Relaxed point defects in Bi2Ti5O13 (P-1)

Each is one defect in a periodic cell, named by the atoms that it adds and removes. Nearby atoms may have rearranged, and its site needn't be the most stable one. Unless it was free, the lattice is the bulk crystal's, which may come from another functional.

One O vacancy (Bi12O77Ti30, charge +2), loosely relaxed in r2SCAN+rVV10:
119
Lattice="-8.499 3.6607 -0.035 5.6368 7.3425 0.0325 1.1205 4.2121 -17.3605" pbc="T T T"
O -0.071 13.733 -17.351
O -2.477 13.071 -17.348
O -2.868 7.102 -16.737
O -3.853 10.749 -16.67
O 3.668 10.764 -16.646
Ti -3.076 8.963 -16.494
Ti 4.365 8.948 -16.412
Ti 3.411 12.641 -16.377
Ti 0.672 6.056 -15.909
Ti -0.203 9.797 -15.894
Ti -1.28 13.424 -15.858
O 0.451 7.966 -15.586
O -0.6 11.655 -15.566
O 1.395 4.32 -15.542
O 2.136 12.418 -15.029
O -0.993 5.729 -14.93
O -4.239 8.681 -14.941
O 3.157 8.709 -14.904
O -1.849 9.333 -14.925
O -2.941 13.045 -14.89
O 0.876 10.064 -14.275
Ti -5.752 8.296 -14.152
O 1.774 6.333 -14.144
O -5.88 6.364 -14.144
Ti 1.533 8.203 -14.007
Ti 0.679 11.975 -14.026
Bi 3.953 10.301 -13.484
Bi -2.945 10.684 -13.547
Bi -2.05 6.969 -13.427
O -0.076 7.837 -12.767
O -1.011 11.376 -12.753
O -5.314 8.429 -12.353
O 2.519 8.827 -12.442
O 1.611 12.188 -12.435
O -2.498 9.111 -12.064
O -1.399 5.439 -12.009
O 5.119 9.157 -12.04
Bi -0.507 9.528 -11.267
Bi -1.365 13.069 -11.324
Bi 0.455 6.032 -11.12
Ti -3.285 5.004 -10.78
Ti -4.268 8.665 -10.836
Ti 3.295 8.678 -10.703
O -4.364 10.609 -10.66
O -3.376 6.946 -10.647
O 3.193 10.628 -10.553
O -0.662 7.546 -9.968
O -1.658 11.407 -9.978
O 0.303 4.053 -9.936
O 1.777 8.226 -9.87
O 0.81 12.008 -9.861
O -5.608 8.305 -9.691
O -2.85 9.045 -9.291
O -2.035 5.349 -9.169
O 4.565 9.017 -9.186
Ti -1.39 3.574 -8.938
Ti -2.416 7.225 -8.925
Ti -3.335 10.866 -8.943
Ti 1.552 4.291 -8.415
Ti 0.582 7.967 -8.362
Ti -0.361 11.643 -8.4
O -6.388 6.15 -8.194
O 1.162 6.163 -8.175
O 0.247 9.836 -8.244
O -2.648 3.199 -7.596
O 3.92 6.83 -7.6
O -3.661 6.934 -7.609
O -2.044 11.139 -7.471
O -0.144 3.831 -7.413
O -1.107 7.537 -7.446
O -4.964 4.57 -6.798
O 1.623 8.243 -6.755
O 2.527 4.567 -6.682
Ti -5.1 6.512 -6.561
Ti 1.541 10.192 -6.555
Ti 2.473 6.496 -6.545
Bi -0.399 2.072 -5.996
Bi -1.334 5.711 -5.993
Bi -2.299 9.377 -6.002
O -6.845 6.05 -5.378
O -0.251 9.747 -5.364
O 0.697 6.105 -5.342
O -3.237 2.991 -4.98
O -4.2 6.647 -4.974
O 3.354 6.684 -4.955
O -0.646 3.785 -4.584
O -1.611 7.445 -4.58
O -2.563 11.093 -4.574
Bi -6.252 4.425 -3.948
Bi 1.317 4.454 -3.934
Bi 0.344 8.122 -3.928
Ti -2.427 3.292 -3.316
Ti -3.362 6.966 -3.325
Ti 4.198 6.973 -3.302
O -1.565 1.552 -3.163
O -2.503 5.22 -3.177
O -3.478 8.88 -3.158
O 1.193 2.235 -2.479
O 0.25 5.89 -2.496
O -0.735 9.563 -2.475
O -3.91 2.922 -2.357
O -4.829 6.566 -2.335
O 2.72 6.567 -2.322
O -1.146 3.611 -1.779
O -2.089 7.284 -1.784
O -3.037 10.949 -1.793
Ti -0.48 1.832 -1.503
Ti -1.41 5.505 -1.532
Ti -2.393 9.167 -1.487
Ti -5.141 2.588 -0.979
Ti -6.074 6.26 -0.988
Ti 1.497 6.293 -0.956
O -5.41 4.475 -0.667
O 1.183 8.156 -0.671
O 2.125 4.474 -0.638
O -1.646 1.481 -0.006
O 0.741 2.176 -0.008
O -2.592 5.199 -0.022
O -0.202 5.871 -0.031

One Ti vacancy (Bi12O78Ti29, charge -4), loosely relaxed in r2SCAN+rVV10:
119
Lattice="-8.499 3.6607 -0.035 5.6368 7.3425 0.0325 1.1205 4.2121 -17.3605" pbc="T T T"
O -2.909 7.063 -16.734
O -3.879 10.773 -16.653
O 3.665 10.765 -16.68
Ti 4.362 8.962 -16.417
Ti 3.371 12.683 -16.437
Ti -0.4 9.672 -15.982
Ti 0.685 6.051 -15.889
Ti -1.235 13.406 -15.882
O -7.042 7.968 -15.662
O 0.42 7.936 -15.636
O -0.664 11.573 -15.576
O 3.151 8.653 -14.971
O 2.125 12.351 -15.037
O -0.99 5.635 -14.94
O -2.928 13.127 -14.949
O -1.713 9.183 -14.697
O -4.291 8.663 -14.458
O 1.745 6.341 -14.202
O 0.876 10.018 -14.204
O -0.215 13.644 -14.174
Ti 1.627 8.277 -14.062
Ti 0.659 11.871 -14.061
Ti -5.937 8.237 -13.992
Bi -3.106 10.512 -13.838
Bi -2.189 7.186 -13.667
Bi 4.401 10.755 -13.454
O 0.691 4.1 -12.86
O -0.21 7.76 -12.836
O -1.129 11.354 -12.836
O 2.377 8.507 -12.355
O 1.442 12.198 -12.382
O -5.453 8.489 -12.151
O -2.623 9.099 -12.112
O -1.571 5.42 -12.044
O 4.993 9.141 -12.032
Bi -0.558 9.467 -11.46
Bi -1.461 13.058 -11.499
Bi 0.454 5.808 -11.445
Ti -3.256 5.043 -10.847
Ti -4.277 8.688 -10.777
Ti 3.326 8.691 -10.795
O -3.396 6.966 -10.614
O -4.347 10.622 -10.6
O 3.193 10.631 -10.583
O -1.623 11.392 -9.955
O 0.323 4.063 -9.922
O -0.662 7.675 -9.937
O 1.885 8.323 -9.722
O 0.915 12.01 -9.75
O -5.566 8.33 -9.547
O -1.982 5.376 -9.203
O -2.872 9.06 -9.218
O 4.625 9.052 -9.176
Ti -1.405 3.574 -8.933
Ti -2.365 7.242 -8.917
Ti -3.314 10.906 -8.918
Ti 0.592 7.978 -8.455
Ti -0.34 11.655 -8.457
Ti 1.533 4.306 -8.408
O -6.41 6.156 -8.131
O 1.151 6.175 -8.116
O 0.196 9.841 -8.147
O -3.657 6.916 -7.624
O 3.91 6.879 -7.589
O 2.939 10.557 -7.626
O -0.175 3.842 -7.389
O -1.111 7.514 -7.403
O -2.051 11.184 -7.412
O -4.948 4.586 -6.789
O 2.55 4.586 -6.663
O 1.63 8.262 -6.744
Ti -5.091 6.513 -6.563
Ti 1.514 10.194 -6.55
Ti 2.455 6.523 -6.541
Bi -0.294 2.048 -5.958
Bi -1.272 5.719 -5.956
Bi -2.2 9.397 -5.977
O -6.787 6.067 -5.317
O 0.731 6.109 -5.317
O -0.181 9.745 -5.313
O -3.172 3.026 -5.012
O -4.157 6.699 -4.981
O 3.377 6.741 -4.952
O -0.594 3.78 -4.551
O -1.562 7.455 -4.548
O -2.511 11.102 -4.537
Bi 1.369 4.364 -3.853
Bi 0.392 8.092 -3.85
Bi -6.245 4.393 -3.667
Ti -2.406 3.303 -3.324
Ti -3.363 6.966 -3.311
Ti 4.209 6.983 -3.3
O -1.54 1.56 -3.169
O -2.501 5.225 -3.185
O -3.462 8.894 -3.159
O 1.147 2.371 -2.531
O 0.275 5.902 -2.501
O -0.729 9.529 -2.534
O -3.866 2.886 -2.378
O -4.81 6.602 -2.323
O 2.767 6.591 -2.304
O -1.14 3.619 -1.78
O -2.059 7.297 -1.797
O -2.95 10.985 -1.82
Ti -0.452 1.864 -1.499
Ti -1.418 5.508 -1.48
Ti -2.348 9.17 -1.503
O -5.698 4.406 -1.158
Ti -5.061 2.698 -0.87
Ti 1.486 6.274 -0.934
Ti -5.959 6.209 -0.82
O 2.137 4.476 -0.691
O 1.168 8.142 -0.734
O -2.571 5.209 -0.068
O -1.644 1.487 -0.03
O 0.757 2.182 -0.015
O -0.178 5.847 -0.014
O -3.567 8.863 -0.03
O -1.143 9.469 -0.004

One Bi vacancy (Bi11O78Ti30, charge -3), loosely relaxed in r2SCAN+rVV10:
119
Lattice="-8.499 3.6607 -0.035 5.6368 7.3425 0.0325 1.1205 4.2121 -17.3605" pbc="T T T"
O -2.894 7.079 -16.759
O -3.907 10.731 -16.662
O 3.683 10.757 -16.708
Ti -3.21 8.962 -16.321
Ti 4.33 8.953 -16.311
Ti 3.332 12.621 -16.326
Ti 0.63 6.037 -15.888
Ti -0.327 9.7 -15.873
Ti -1.271 13.369 -15.877
O 1.376 4.299 -15.621
O 0.454 7.93 -15.628
O -0.645 11.581 -15.578
O 2.063 12.308 -15.092
O -4.447 8.529 -15.036
O 3.089 8.707 -14.981
O -1.883 9.032 -14.958
O -2.965 13.192 -14.951
O -1.026 5.656 -14.921
O 1.755 6.333 -14.174
O 0.768 9.995 -14.222
O -0.243 13.636 -14.179
Ti -5.951 8.237 -14.054
Ti 1.61 8.239 -14.021
Ti 0.589 11.895 -13.971
Bi -2.179 7.294 -13.44
Bi 4.471 10.793 -13.38
O 0.789 4.153 -12.82
O -0.15 7.819 -12.839
O -0.867 11.441 -12.689
O 1.673 12.256 -12.466
O -5.112 8.378 -12.385
O 2.398 8.605 -12.358
O -1.481 5.53 -11.966
O -2.459 8.973 -11.958
O 5.043 9.222 -11.947
Bi 0.521 5.912 -11.39
Bi -0.512 9.639 -11.42
Bi -1.416 13.108 -11.412
Ti -4.153 8.735 -10.885
Ti -3.237 5.044 -10.833
Ti 3.385 8.706 -10.829
O -4.314 10.633 -10.598
O -3.414 6.945 -10.53
O 3.224 10.651 -10.549
O -1.623 11.353 -9.959
O 0.285 4.159 -9.906
O -0.616 7.584 -9.9
O 0.872 11.96 -9.867
O 1.949 8.308 -9.717
O -5.614 8.379 -9.747
O -2.863 9.056 -9.173
O 4.672 9.065 -9.152
O -2.029 5.359 -9.102
Ti -1.371 3.598 -8.938
Ti -2.329 7.258 -8.939
Ti -3.304 10.922 -8.934
Ti 1.609 4.334 -8.484
Ti 0.642 7.982 -8.483
Ti -0.319 11.651 -8.47
O -6.314 6.177 -8.23
O 0.26 9.847 -8.181
O 1.194 6.182 -8.107
O -2.608 3.185 -7.564
O -3.569 6.938 -7.53
O 3.959 6.903 -7.539
O -0.102 3.835 -7.41
O -1.069 7.563 -7.383
O -2.007 11.196 -7.434
O -4.928 4.582 -6.82
O 2.588 4.584 -6.719
O 1.637 8.255 -6.718
Ti -5.061 6.525 -6.607
Ti 2.47 6.526 -6.561
Ti 1.538 10.184 -6.578
Bi -1.324 5.768 -6.062
Bi -2.275 9.403 -6.063
Bi -0.389 2.092 -6.046
O -6.847 6.053 -5.401
O -0.253 9.759 -5.352
O 0.697 6.089 -5.335
O -3.26 3.006 -4.969
O -4.235 6.627 -4.95
O 3.333 6.658 -4.928
O -0.657 3.758 -4.569
O -1.626 7.441 -4.587
O -2.57 11.086 -4.57
Bi -6.275 4.456 -3.946
Bi 1.281 4.463 -3.91
Bi 0.312 8.14 -3.9
Ti -2.425 3.283 -3.332
Ti -3.38 6.942 -3.33
Ti 4.174 6.952 -3.301
O -2.534 5.199 -3.158
O -3.499 8.861 -3.152
O 4.049 8.873 -3.124
O 1.174 2.234 -2.492
O 0.221 5.877 -2.496
O -0.748 9.568 -2.494
O -3.905 2.891 -2.363
O -4.83 6.559 -2.317
O 2.701 6.551 -2.318
O -1.16 3.6 -1.776
O -2.062 7.276 -1.82
O -3.054 10.93 -1.782
Ti -0.509 1.811 -1.474
Ti -1.46 5.482 -1.468
Ti -2.416 9.14 -1.474
Ti -5.129 2.609 -0.968
Ti -6.085 6.257 -0.955
Ti 1.466 6.27 -0.936
O -5.443 4.461 -0.693
O 1.132 8.128 -0.696
O 2.111 4.46 -0.649
O -1.678 1.493 -0.019
O 0.72 2.153 -0.027
O -2.669 5.241 -0.029
O -0.232 5.807 -0.014
O -3.583 8.765 -0.018
O -1.194 9.497 -0.008

One interstitial O atom (Bi12O79Ti30, charge -2), loosely relaxed in r2SCAN+rVV10:
121
Lattice="-8.499 3.6607 -0.035 5.6368 7.3425 0.0325 1.1205 4.2121 -17.3605" pbc="T T T"
O -0.563 5.751 -17.362
O -2.927 7.08 -16.718
O -3.873 10.75 -16.664
O 3.694 10.769 -16.716
Ti -3.177 8.964 -16.399
Ti 3.384 12.638 -16.396
Ti 4.294 8.975 -16.332
Ti -0.241 9.667 -15.855
Ti -1.263 13.372 -15.882
Ti 0.688 6.076 -15.847
O 1.384 4.281 -15.622
O -0.684 11.58 -15.559
O 0.441 7.924 -15.542
O 2.117 12.319 -15.093
O -4.401 8.693 -14.964
O 3.07 8.723 -14.991
O -1.004 5.574 -14.891
O -1.891 9.132 -14.931
O -2.957 13.113 -14.918
O 0.81 10.035 -14.314
O 1.661 6.284 -14.165
O -0.202 13.653 -14.216
Ti -5.918 8.248 -14.059
Ti 0.675 11.922 -14.045
Ti 1.729 8.271 -13.786
Bi -2.132 7.3 -13.444
Bi -3.154 10.912 -13.445
Bi 4.462 10.992 -13.443
O 0.802 4.104 -12.794
O -0.138 7.854 -12.781
O -0.976 11.419 -12.708
O 3.147 7.545 -12.625
O 1.602 12.33 -12.467
O -5.124 8.322 -12.362
O 1.843 9.403 -12.192
O -2.525 9.155 -12.122
O -1.433 5.516 -12.033
O 5.148 9.099 -12.034
Bi -0.322 9.603 -11.353
Bi -1.32 13.212 -11.387
Bi 0.576 5.871 -11.34
Ti 3.255 8.672 -11.05
Ti -3.219 5.021 -10.846
Ti -4.192 8.682 -10.82
O 3.352 10.668 -10.653
O -3.299 6.963 -10.624
O -4.271 10.586 -10.564
O 0.339 4.068 -9.935
O -0.573 7.548 -9.933
O -1.628 11.487 -9.913
O 0.919 11.921 -9.878
O 1.943 8.221 -9.825
O -5.605 8.318 -9.732
O -1.998 5.341 -9.168
O -2.804 9.041 -9.21
O 4.584 9.038 -9.182
Ti -1.368 3.552 -8.988
Ti -2.277 7.26 -8.968
Ti -3.304 10.957 -8.987
Ti 0.684 7.966 -8.489
Ti -0.322 11.641 -8.457
Ti 1.597 4.302 -8.419
O -6.263 6.168 -8.221
O 0.297 9.831 -8.235
O 1.227 6.154 -8.135
O -2.603 3.214 -7.588
O -3.53 6.912 -7.554
O 4.019 6.861 -7.519
O -0.082 3.799 -7.439
O -1.021 7.542 -7.42
O -1.967 11.18 -7.431
O -4.919 4.563 -6.804
O 1.685 8.245 -6.772
O 2.604 4.566 -6.706
Ti -5.015 6.505 -6.62
Ti 2.519 6.517 -6.576
Ti 1.567 10.177 -6.588
Bi -1.326 5.772 -6.073
Bi -2.28 9.42 -6.095
Bi -0.391 2.078 -6.038
O -6.848 6.052 -5.404
O 0.703 6.093 -5.358
O -0.24 9.74 -5.379
O -3.235 2.963 -4.979
O -4.217 6.611 -4.953
O 3.333 6.662 -4.924
O -0.653 3.759 -4.586
O -1.622 7.422 -4.591
O -2.567 11.079 -4.581
Bi -6.263 4.454 -3.968
Bi 1.29 4.473 -3.946
Bi 0.315 8.138 -3.925
Ti -2.412 3.278 -3.331
Ti -3.359 6.942 -3.338
Ti 4.192 6.955 -3.305
O -1.571 1.528 -3.151
O -2.527 5.192 -3.161
O -3.492 8.858 -3.153
O 1.193 2.214 -2.477
O 0.229 5.872 -2.499
O -0.743 9.567 -2.495
O -3.897 2.901 -2.356
O -4.815 6.554 -2.316
O 2.712 6.551 -2.319
O -1.138 3.595 -1.791
O -2.067 7.267 -1.809
O -3.051 10.931 -1.775
Ti -0.496 1.806 -1.46
Ti -1.461 5.471 -1.47
Ti -2.428 9.131 -1.467
Ti -5.148 2.599 -0.992
Ti -6.076 6.266 -0.98
Ti 1.465 6.267 -0.972
O -5.442 4.46 -0.674
O 2.103 4.463 -0.653
O 1.161 8.14 -0.697
O 0.732 2.16 -0.009
O -2.659 5.183 -0.035
O -0.23 5.82 -0.022
O -3.602 8.809 -0.02
O -1.184 9.464 -0.018

One interstitial Ti atom (Bi12O78Ti31, charge +4), loosely relaxed in r2SCAN+rVV10:
121
Lattice="-8.499 3.6607 -0.035 5.6368 7.3425 0.0325 1.1205 4.2121 -17.3605" pbc="T T T"
O -0.023 13.725 -17.35
O -0.559 5.677 -17.349
O 1.831 6.481 -17.258
O -1.541 9.456 -17.35
O 0.931 9.944 -17.263
Ti 1.726 8.301 -16.806
O -3.847 10.798 -16.77
O -2.914 7.091 -16.701
O 3.709 10.741 -16.734
Ti -3.301 8.963 -16.387
Ti 4.546 9.032 -16.395
Ti 3.293 12.609 -16.348
Ti -1.164 13.425 -15.916
Ti 0.477 5.88 -15.771
Ti -0.543 9.81 -15.771
O 0.255 7.919 -15.657
O -0.7 11.618 -15.557
O 1.219 4.225 -15.549
O 2.793 8.575 -15.362
O -4.594 8.692 -15.144
O 2.032 12.226 -15.112
O -3.017 12.959 -14.871
O -1.122 5.62 -14.827
O -2.076 9.29 -14.829
O 1.637 6.33 -14.168
O 0.7 9.98 -14.186
O -0.167 13.68 -14.225
Ti -5.953 8.267 -14.003
Ti 0.643 11.913 -13.963
Ti 1.486 8.234 -13.859
Bi -3.081 10.88 -13.277
Bi -2.153 7.2 -13.247
Bi 4.475 10.877 -13.247
O -0.106 7.823 -12.76
O 0.854 4.123 -12.724
O -1.066 11.493 -12.736
O -4.985 8.53 -12.47
O 2.636 8.56 -12.522
O 1.604 12.229 -12.437
O -1.433 5.488 -11.972
O -2.396 9.163 -11.97
O 5.162 9.17 -11.935
Bi -1.325 13.251 -11.278
Bi 0.575 5.86 -11.242
Bi -0.415 9.631 -11.229
Ti -3.268 5.025 -10.77
Ti -4.222 8.691 -10.775
O -3.329 6.972 -10.672
Ti 3.35 8.705 -10.739
O -4.292 10.635 -10.67
O 3.25 10.645 -10.631
O 0.304 4.029 -9.925
O -0.647 7.705 -9.931
O 1.845 8.322 -9.853
O -1.594 11.339 -9.934
O -5.707 8.318 -9.843
O 0.89 11.992 -9.802
O -1.983 5.366 -9.192
O -2.944 9.036 -9.191
O 4.602 9.043 -9.18
Ti -2.324 7.238 -8.957
Ti -1.377 3.572 -8.944
Ti -3.287 10.899 -8.95
Ti 1.572 4.315 -8.39
Ti 0.613 7.986 -8.417
Ti -0.342 11.654 -8.388
O -6.345 6.179 -8.208
O 1.2 6.193 -8.185
O 0.265 9.86 -8.189
O -2.625 3.233 -7.58
O -3.589 6.899 -7.612
O 3.943 6.923 -7.581
O -0.118 3.873 -7.425
O -1.074 7.548 -7.43
O -2.033 11.203 -7.432
O -4.967 4.584 -6.749
O 2.603 4.603 -6.736
O 1.617 8.263 -6.726
Ti -5.035 6.529 -6.609
Ti 2.502 6.54 -6.575
Ti 1.552 10.198 -6.563
Bi -1.268 5.635 -6.064
Bi -2.227 9.302 -6.068
Bi -0.323 1.979 -6.05
O -6.826 6.102 -5.364
O -0.242 9.746 -5.355
O 0.735 6.056 -5.336
O -4.158 6.685 -4.986
O 3.364 6.774 -4.954
O -3.257 3.037 -4.94
O -0.658 3.757 -4.581
O -1.569 7.414 -4.608
O -2.536 11.124 -4.609
Bi -6.186 4.354 -4.024
Bi 0.411 8.027 -3.993
Bi 1.304 4.349 -3.923
Ti -2.35 3.312 -3.367
Ti -3.247 7.007 -3.428
Ti 4.304 6.99 -3.394
O -3.378 8.915 -3.228
O -1.522 1.571 -3.127
O -2.474 5.23 -3.132
O -0.665 9.602 -2.501
O 1.21 2.203 -2.439
O 0.226 5.982 -2.442
O -4.755 6.647 -2.391
O 2.815 6.564 -2.357
O -3.786 2.942 -2.303
O -2.049 7.316 -1.774
O -2.995 10.958 -1.776
O -1.03 3.652 -1.675
Ti -0.511 1.79 -1.489
Ti -1.485 5.527 -1.494
Ti -2.307 9.193 -1.542
Ti -5.929 6.226 -1.129
Ti 1.58 6.382 -1.1
Ti -5.048 2.62 -1.034
O -5.429 4.473 -0.725
O 2.01 4.454 -0.72
O 1.162 8.153 -0.695
O -3.541 8.874 -0.043

One interstitial Ti atom (Bi12O78Ti31, charge +3, atomic moments summing to 0.9 μB), loosely relaxed in r2SCAN+rVV10:
121
Lattice="-8.499 3.6607 -0.035 5.6368 7.3425 0.0325 1.1205 4.2121 -17.3605" pbc="T T T"
O -0.574 5.704 -17.362
O -1.541 9.426 -17.364
O 1.851 6.434 -17.297
O 0.924 9.996 -17.299
O -0.027 13.724 -17.343
Ti 1.701 8.296 -16.822
O -3.851 10.79 -16.759
O -2.911 7.089 -16.689
O 3.707 10.74 -16.726
Ti -3.276 8.969 -16.376
Ti 4.534 9.025 -16.407
Ti 3.325 12.608 -16.343
Ti -1.175 13.421 -15.896
Ti 0.529 5.923 -15.806
Ti -0.483 9.798 -15.806
O 0.214 7.908 -15.623
O 1.221 4.222 -15.527
O -0.697 11.621 -15.534
O 2.779 8.574 -15.375
O -4.584 8.669 -15.141
O 2.036 12.246 -15.104
O -3.025 12.952 -14.877
O -1.104 5.595 -14.837
O -2.077 9.317 -14.84
O 1.659 6.336 -14.164
O 0.718 9.984 -14.177
O -0.186 13.675 -14.194
Ti -5.954 8.266 -14.013
Ti 0.644 11.913 -13.981
Ti 1.49 8.235 -13.863
Bi -2.13 7.205 -13.313
Bi -3.077 10.863 -13.309
Bi 4.471 10.898 -13.28
O -0.105 7.816 -12.763
O 0.844 4.132 -12.721
O -1.074 11.477 -12.727
O -4.992 8.526 -12.463
O 2.633 8.556 -12.518
O 1.589 12.218 -12.425
O -1.447 5.501 -11.983
O -2.4 9.149 -11.982
O 5.152 9.173 -11.949
Bi -1.344 13.26 -11.301
Bi 0.56 5.871 -11.243
Bi -0.426 9.643 -11.242
Ti -3.27 5.025 -10.78
Ti -4.221 8.69 -10.783
Ti 3.354 8.707 -10.745
O -4.289 10.636 -10.668
O -3.342 6.967 -10.65
O 3.248 10.645 -10.621
O 0.301 4.029 -9.925
O -0.648 7.698 -9.929
O 1.853 8.315 -9.85
O -1.593 11.337 -9.935
O -5.706 8.325 -9.838
O 0.897 11.987 -9.791
O -1.975 5.368 -9.188
O -2.937 9.036 -9.192
O 4.607 9.043 -9.181
Ti -1.382 3.574 -8.942
Ti -2.326 7.237 -8.95
Ti -3.291 10.896 -8.945
Ti 1.571 4.317 -8.396
Ti 0.614 7.989 -8.424
Ti -0.34 11.655 -8.393
O -6.345 6.179 -8.211
O 1.19 6.191 -8.183
O 0.262 9.859 -8.185
O -2.628 3.232 -7.58
O -3.591 6.897 -7.609
O 3.935 6.917 -7.591
O -0.117 3.866 -7.424
O -1.072 7.551 -7.425
O -2.035 11.203 -7.431
O -4.965 4.584 -6.751
O 2.601 4.602 -6.741
O 1.624 8.264 -6.731
Ti -5.038 6.529 -6.605
Ti 2.498 6.538 -6.571
Ti 1.55 10.198 -6.558
Bi -1.263 5.641 -6.053
Bi -2.226 9.303 -6.051
Bi -0.323 1.981 -6.034
O -6.82 6.094 -5.371
O -0.236 9.745 -5.352
O 0.739 6.065 -5.338
O -4.161 6.692 -4.987
O 3.373 6.767 -4.961
O -3.256 3.039 -4.937
O -0.651 3.762 -4.578
O -1.569 7.418 -4.603
O -2.531 11.12 -4.603
Bi -6.189 4.366 -4.007
Bi 0.406 8.024 -3.969
Bi 1.305 4.353 -3.897
Ti -2.356 3.312 -3.357
Ti -3.269 7.003 -3.409
Ti 4.284 6.986 -3.377
O -3.391 8.913 -3.214
O -1.516 1.576 -3.137
O -2.473 5.229 -3.137
O 1.211 2.22 -2.47
O 0.234 5.968 -2.472
O -0.663 9.601 -2.492
O -4.759 6.627 -2.385
O 2.797 6.585 -2.357
O -3.78 2.938 -2.291
O -2.046 7.318 -1.774
O -2.993 10.959 -1.776
O -1.008 3.658 -1.663
Ti -0.509 1.788 -1.486
Ti -1.486 5.533 -1.49
Ti -2.303 9.194 -1.533
Ti -5.953 6.222 -1.111
Ti 1.555 6.373 -1.079
Ti -5.046 2.618 -1.006
O -5.421 4.473 -0.726
O 2.035 4.46 -0.734
O 1.168 8.154 -0.692
O -3.546 8.871 -0.041

One interstitial Bi atom (Bi13O78Ti30, charge +5), relaxed in r2SCAN+rVV10:
121
Lattice="-8.499 3.6607 -0.035 5.6368 7.3425 0.0325 1.1205 4.2121 -17.3605" pbc="T T T"
O 1.896 6.371 -17.338
O -1.511 9.335 -17.314
O -2.491 13.102 -17.315
O 0.958 9.904 -17.224
O -0.062 13.824 -17.228
Bi 0.604 11.905 -17.031
O -2.89 7.026 -16.809
O 3.676 10.795 -16.779
O -3.884 10.734 -16.667
Ti -2.066 5.334 -16.378
Ti -3.33 8.912 -16.365
Ti 4.206 8.939 -16.332
Ti 0.748 6.065 -15.914
Ti -0.527 9.456 -15.683
Ti -1.579 13.483 -15.685
O -0.83 11.53 -15.571
O 1.157 4.273 -15.498
O 0.225 7.827 -15.493
O 1.833 12.223 -15.343
O -4.602 8.484 -15.171
O 2.884 8.684 -15.147
O -1.134 5.584 -14.842
O -2.118 9.176 -14.791
O -3.112 12.974 -14.794
O 1.758 6.327 -14.196
O 0.657 9.967 -14.155
O -0.295 13.617 -14.155
Ti -5.957 8.225 -13.973
Ti 1.587 8.241 -13.937
Ti 0.546 11.884 -13.853
Bi -2.14 7.221 -13.245
Bi -3.126 10.891 -13.166
Bi 4.425 10.918 -13.182
O 0.84 4.152 -12.701
O -0.092 7.778 -12.7
O -1.054 11.469 -12.726
O -4.949 8.503 -12.472
O 1.701 12.206 -12.52
O 2.606 8.527 -12.448
O -1.432 5.5 -11.931
O -2.376 9.142 -11.946
O 5.17 9.17 -11.916
Bi 0.575 5.96 -11.265
Bi -0.373 9.576 -11.239
Bi -1.354 13.349 -11.243
Ti -3.232 5.021 -10.76
Ti -4.214 8.68 -10.76
Ti 3.332 8.691 -10.728
O -4.251 10.634 -10.717
O 3.272 10.634 -10.656
O -3.348 6.953 -10.646
O 0.327 3.98 -9.932
O -0.648 7.683 -9.922
O -1.587 11.352 -9.938
O -5.702 8.331 -9.835
O 1.842 8.3 -9.82
O 0.906 11.955 -9.85
O -1.979 5.357 -9.202
O -2.931 9.021 -9.189
O 4.6 9.024 -9.161
Ti -1.364 3.549 -8.955
Ti -3.258 10.896 -8.966
Ti -2.316 7.231 -8.948
Ti 1.558 4.317 -8.4
Ti 0.618 7.98 -8.397
Ti -0.342 11.644 -8.435
O -6.302 6.181 -8.237
O 1.181 6.171 -8.17
O 0.233 9.845 -8.184
O -2.657 3.233 -7.655
O -3.557 6.897 -7.556
O 3.942 6.881 -7.629
O -0.123 3.845 -7.423
O -1.06 7.539 -7.417
O -2.036 11.227 -7.43
O -4.975 4.573 -6.77
O 1.673 8.262 -6.76
O 2.57 4.576 -6.721
Ti -5.049 6.507 -6.646
Ti 2.519 6.526 -6.604
Ti 1.554 10.194 -6.601
Bi -0.296 1.918 -6.091
Bi -1.231 5.609 -6.081
Bi -2.174 9.259 -6.097
O -6.828 6.05 -5.4
O 0.747 6.113 -5.32
O -0.185 9.699 -5.326
O -3.185 3.149 -5.035
O 3.454 6.669 -5.006
O -4.255 6.691 -4.937
O -0.602 3.793 -4.609
O -1.618 7.407 -4.573
O -2.488 11.051 -4.607
Bi -6.138 4.303 -4.041
Bi 1.399 4.334 -4.012
Bi 0.34 7.965 -3.871
Ti -2.243 3.305 -3.495
Ti 4.339 7.013 -3.463
Ti -3.32 6.955 -3.445
O -1.466 1.565 -3.248
O -2.438 5.264 -3.103
O -3.379 8.861 -3.104
O 1.256 2.256 -2.487
O -3.768 2.943 -2.473
O 0.271 5.816 -2.429
O 2.828 6.582 -2.448
O -0.737 9.688 -2.43
O -4.678 6.602 -2.275
O -1.1 3.576 -1.76
O -3.033 10.986 -1.76
Ti -0.383 1.845 -1.509
Ti -1.462 5.35 -1.469
O -1.791 7.353 -1.465
Ti -2.483 9.26 -1.474
Ti -4.957 2.757 -1.19
Ti 1.702 6.176 -1.16
Ti -5.974 6.271 -1.055
O 1.119 8.116 -0.902
O 2.166 4.449 -0.715
O -5.393 4.488 -0.744
O -1.626 1.521 -0.011
